Relaxed surfaces of SeRb2 (Fm-3m)

Miller indices refer to the conventional cell with roughly a = 8.0 Å. A slab's termination, or an adsorbate's site, needn't be the most stable one. Unless it was free, the lattice is the bulk crystal's, which may come from another functional.

A (111) slab (6 Rb and 3 Se atoms), relaxed in r2SCAN+rVV10:
9
Lattice="5.6426 0 0 -2.8213 4.8866 0 0 0 27.4179" pbc="T T F"
Rb 2.821 1.629 7.949
Se 0 0 9.079
Rb 0 3.258 10.26
Rb 0 0 12.554
Se 0 3.258 13.709
Rb 2.821 1.629 14.864
Rb 0 3.258 17.157
Se 2.821 1.629 18.338
Rb 0 0 19.469

A (110) slab (24 Rb and 12 Se atoms), relaxed in r2SCAN+rVV10:
36
Lattice="5.6426 0 0 0 15.9596 0 0 0 32.8277" pbc="T T F"
Rb 2.821 1.953 7.967
Rb 2.821 14.006 7.967
Se 0 0 8.134
Rb 0 5.791 10.715
Rb 0 10.168 10.715
Se 2.821 3.96 10.792
Se 2.821 12 10.792
Rb 0 1.947 10.854
Rb 0 14.013 10.854
Se 0 7.98 13.438
Rb 2.821 5.994 13.549
Rb 2.821 9.966 13.549
Rb 2.821 1.994 13.631
Rb 2.821 13.966 13.631
Se 0 0 13.686
Rb 0 2.043 16.414
Se 2.821 4.07 16.414
Rb 0 6.032 16.414
Rb 0 9.927 16.414
Se 2.821 11.889 16.414
Rb 0 13.916 16.414
Se 0 0 19.142
Rb 2.821 1.994 19.197
Rb 2.821 13.966 19.197
Rb 2.821 5.994 19.278
Rb 2.821 9.966 19.278
Se 0 7.98 19.389
Rb 0 1.947 21.973
Se 2.821 3.96 22.035
Se 2.821 12 22.035
Rb 0 14.013 21.973
Rb 0 5.791 22.113
Rb 0 10.168 22.113
Se 0 0 24.694
Rb 2.821 1.953 24.861
Rb 2.821 14.006 24.861

A (331) slab (18 Rb and 9 Se atoms), relaxed in r2SCAN+rVV10:
27
Lattice="5.6426 0 0 2.8213 12.2977 0 0 0 31.4609" pbc="T T F"
Rb 2.821 2.067 7.947
Se 5.643 0.172 8.571
Rb 5.643 10.622 8.789
Rb 5.643 6.338 9.749
Se 2.821 4.553 10.284
Rb 5.643 2.624 10.837
Rb 2.821 11.021 11.634
Se 5.643 9.03 11.905
Rb 2.821 7.134 12.507
Rb 2.821 3.229 13.485
Se 5.643 1.294 14.001
Rb 5.643 11.635 14.296
Rb 5.643 7.761 15.19
Se 2.821 5.825 15.73
Rb 5.643 3.89 16.271
Rb 5.643 0.016 17.165
Se 5.643 10.356 17.46
Rb 2.821 8.422 17.976
Rb 2.821 4.517 18.954
Se 5.643 2.62 19.555
Rb 2.821 0.629 19.826
Rb 5.643 9.027 20.624
Se 2.821 7.097 21.176
Rb 5.643 5.312 21.712
Rb 5.643 1.029 22.672
Se 5.643 11.479 22.89
Rb 2.821 9.583 23.514

A (211) slab (40 Rb and 20 Se atoms), relaxed in r2SCAN+rVV10:
60
Lattice="11.2851 0 0 0 13.8214 0 0 0 32.1887" pbc="T T F"
Rb 8.464 0.957 7.936
Rb 8.464 7.466 7.926
Se 8.464 4.333 8.245
Rb 5.652 3.234 9.539
Rb 11.276 3.234 9.539
Rb 0.112 10.506 9.569
Rb 5.531 10.506 9.569
Se 5.803 13.772 9.778
Se 11.125 13.772 9.778
Se 8.464 9.118 10.918
Rb 2.821 12.918 11.081
Se 2.821 9.307 11.23
Rb 8.464 5.649 11.313
Rb 2.821 5.974 11.315
Rb 8.464 12.599 11.368
Se 0.085 4.629 12.766
Se 5.558 4.629 12.766
Rb 5.695 8.118 12.788
Rb 11.233 8.118 12.788
Rb 5.674 1.131 12.936
Rb 11.254 1.131 12.936
Rb 8.464 3.431 14.383
Rb 8.464 10.372 14.434
Se 2.821 0.001 14.508
Rb 2.821 3.418 14.453
Rb 2.821 10.406 14.46
Se 8.464 13.802 14.63
Rb 0.033 5.765 16.027
Rb 5.609 5.765 16.027
Se 5.686 9.214 16.094
Se 11.242 9.214 16.094
Rb 0.033 12.663 16.162
Rb 5.609 12.663 16.162
Se 8.464 4.626 17.559
Rb 2.821 1.189 17.736
Se 2.821 4.606 17.68
Rb 2.821 8.023 17.729
Rb 8.464 1.176 17.806
Rb 8.464 8.057 17.755
Rb 5.674 3.477 19.253
Rb 11.254 3.477 19.253
Rb 5.695 10.311 19.401
Rb 11.233 10.311 19.401
Se 0.085 13.799 19.423
Se 5.558 13.799 19.423
Rb 8.464 5.83 20.821
Rb 2.821 12.455 20.873
Rb 8.464 12.78 20.876
Se 2.821 9.122 20.959
Rb 2.821 5.511 21.108
Se 8.464 9.31 21.271
Se 5.803 4.657 22.411
Se 11.125 4.657 22.411
Rb 5.652 1.373 22.649
Rb 11.276 1.373 22.649
Rb 0.112 7.922 22.62
Rb 5.531 7.922 22.62
Se 8.464 0.274 23.944
Rb 8.464 3.65 24.253
Rb 8.464 10.962 24.263
